Relaxed structures from a DFT study of the reaction Si-H* + SiH3(NSi2H6) → Si-NSi2H6* + SiH4 (ligand's swap with surface hydrogen) on Si(100)-(2×1), with one H on each dimer atom

They can include metastable forms, forms that only their symmetry keeps from distorting, and reference structures, such as a clean host or a free molecule. Many lattices were held, and may come from another functional. Learned potentials proposed many of the starting structures, and made any amorphous part.

A slab (29 H, 1 N and 58 Si atoms), relaxed in r2SCAN+rVV10 with the first 32 atoms held:
88
Lattice="10.8715 0 0 0 10.8715 0 0 0 27.5" pbc="T T F"
H 0.806 0.806 6.006
H 6.239 0.804 6
H 1.912 1.912 6.006
H 7.35 1.914 6
H 3.524 3.524 6.006
H 8.957 3.522 6
H 4.63 4.63 6.006
H 10.068 4.632 6
H 0.804 6.239 6
H 6.242 6.242 6.006
H 7.348 7.348 6.006
H 1.914 7.35 6
H 3.522 8.957 6
H 8.959 8.959 6.006
H 4.632 10.068 6
H 10.066 10.066 6.006
Si 0 0 6.928
Si 5.436 0 6.928
Si 2.718 2.718 6.928
Si 8.154 2.718 6.928
Si 0 5.436 6.928
Si 5.436 5.436 6.928
Si 2.718 8.154 6.928
Si 8.154 8.154 6.928
Si 4.077 1.359 8.287
Si 9.513 1.359 8.287
Si 1.359 4.077 8.287
Si 6.795 4.077 8.287
Si 4.077 6.795 8.287
Si 9.513 6.795 8.287
Si 1.359 9.513 8.287
Si 6.795 9.513 8.287
Si 8.131 0.023 9.643
Si 5.462 2.692 9.641
Si 10.847 2.742 9.642
Si 8.176 5.415 9.643
Si 2.695 5.459 9.641
Si 0.023 8.13 9.641
Si 5.415 8.177 9.642
Si 2.74 10.849 9.643
Si 1.353 1.357 10.915
Si 4.079 4.074 10.908
Si 6.799 6.799 10.919
Si 9.512 9.51 10.915
Si 6.798 1.358 11.084
Si 9.509 4.075 11.081
Si 1.358 6.794 11.079
Si 4.081 9.514 11.079
Si 2.721 2.715 12.22
Si 5.438 5.431 12.222
Si 8.16 8.156 12.241
Si 10.867 10.866 12.233
Si 8.155 2.716 12.487
Si 10.868 5.434 12.479
Si 2.721 8.153 12.471
Si 5.443 10.868 12.485
Si 9.587 1.279 13.733
Si 4.003 1.435 13.714
Si 1.438 4 13.706
Si 6.716 4.152 13.722
Si 4.153 6.716 13.704
Si 9.44 6.866 13.731
Si 6.883 9.443 13.738
Si 1.289 9.584 13.712
Si 2.218 0.501 14.93
Si 0.523 2.208 14.926
Si 4.916 3.233 14.93
Si 3.219 4.935 14.925
Si 7.641 5.94 14.942
Si 5.935 7.641 14.929
Si 10.379 8.659 14.932
Si 8.67 10.373 14.991
H 8.047 2.483 16.054
H 2.592 0.126 16.326
H 0.166 2.595 16.322
H 5.269 2.863 16.332
H 2.842 5.312 16.32
H 8.007 5.554 16.338
H 5.528 8.008 16.318
H 10.779 8.294 16.325
N 8.262 10.798 16.642
H 8.153 8.225 17.134
Si 8.124 1.562 17.215
Si 8.014 9.534 17.815
H 6.896 1.685 18.039
H 9.281 1.941 18.065
H 6.663 9.638 18.417
H 9.02 9.629 18.903

A slab (29 H, 1 N and 58 Si atoms), relaxed in r2SCAN+rVV10 with the first 32 atoms held:
88
Lattice="10.8715 0 0 0 10.8715 0 0 0 27.5" pbc="T T F"
H 0.806 0.806 6.005
H 6.239 0.804 6
H 1.912 1.912 6.005
H 7.35 1.914 6
H 3.524 3.524 6.005
H 8.957 3.522 6
H 4.63 4.63 6.005
H 10.068 4.632 6
H 0.804 6.239 6
H 6.242 6.242 6.005
H 7.348 7.348 6.005
H 1.914 7.35 6
H 3.522 8.957 6
H 8.959 8.959 6.005
H 4.632 10.068 6
H 10.066 10.066 6.005
Si 0 0 6.928
Si 5.436 0 6.928
Si 2.718 2.718 6.928
Si 8.154 2.718 6.928
Si 0 5.436 6.928
Si 5.436 5.436 6.928
Si 2.718 8.154 6.928
Si 8.154 8.154 6.928
Si 4.077 1.359 8.287
Si 9.513 1.359 8.287
Si 1.359 4.077 8.287
Si 6.795 4.077 8.287
Si 4.077 6.795 8.287
Si 9.513 6.795 8.287
Si 1.359 9.513 8.287
Si 6.795 9.513 8.287
Si 8.13 0.024 9.644
Si 5.459 2.694 9.644
Si 10.846 2.739 9.64
Si 8.174 5.413 9.641
Si 2.696 5.458 9.641
Si 0.023 8.129 9.64
Si 5.414 8.178 9.641
Si 2.744 10.849 9.64
Si 1.357 1.357 10.91
Si 4.077 4.077 10.916
Si 6.794 6.797 10.916
Si 9.513 9.51 10.913
Si 6.795 1.359 11.087
Si 9.5 4.065 11.077
Si 1.36 6.794 11.078
Si 4.09 9.524 11.079
Si 2.713 2.717 12.224
Si 5.44 5.433 12.231
Si 8.152 8.159 12.231
Si 0.004 10.865 12.226
Si 5.447 0.004 12.499
Si 8.149 2.709 12.497
Si 10.863 5.421 12.459
Si 2.732 8.161 12.462
Si 9.589 1.258 13.726
Si 3.994 1.445 13.726
Si 1.415 3.995 13.706
Si 6.707 4.15 13.741
Si 4.157 6.734 13.706
Si 9.431 6.846 13.695
Si 6.891 9.441 13.749
Si 1.306 9.587 13.705
Si 2.212 0.506 14.943
Si 0.503 2.203 14.937
Si 4.869 3.271 14.933
Si 3.182 4.968 14.908
Si 7.647 5.942 14.944
Si 5.945 7.646 14.945
Si 10.42 8.595 14.9
Si 8.729 10.304 14.978
H 5.987 0.604 15.938
H 2.6 0.127 16.333
H 0.122 2.584 16.331
H 2.808 5.343 16.304
H 8.038 5.573 16.337
H 5.559 8.016 16.339
H 10.804 8.181 16.281
H 7.572 2.373 16.373
H 5.162 2.956 16.362
N 8.376 10.741 16.639
Si 7.105 1.032 16.82
H 0.024 10.643 17.457
Si 9.502 10.435 17.925
H 6.646 1.11 18.225
H 9.383 9.051 18.442
H 9.213 0.521 19.021
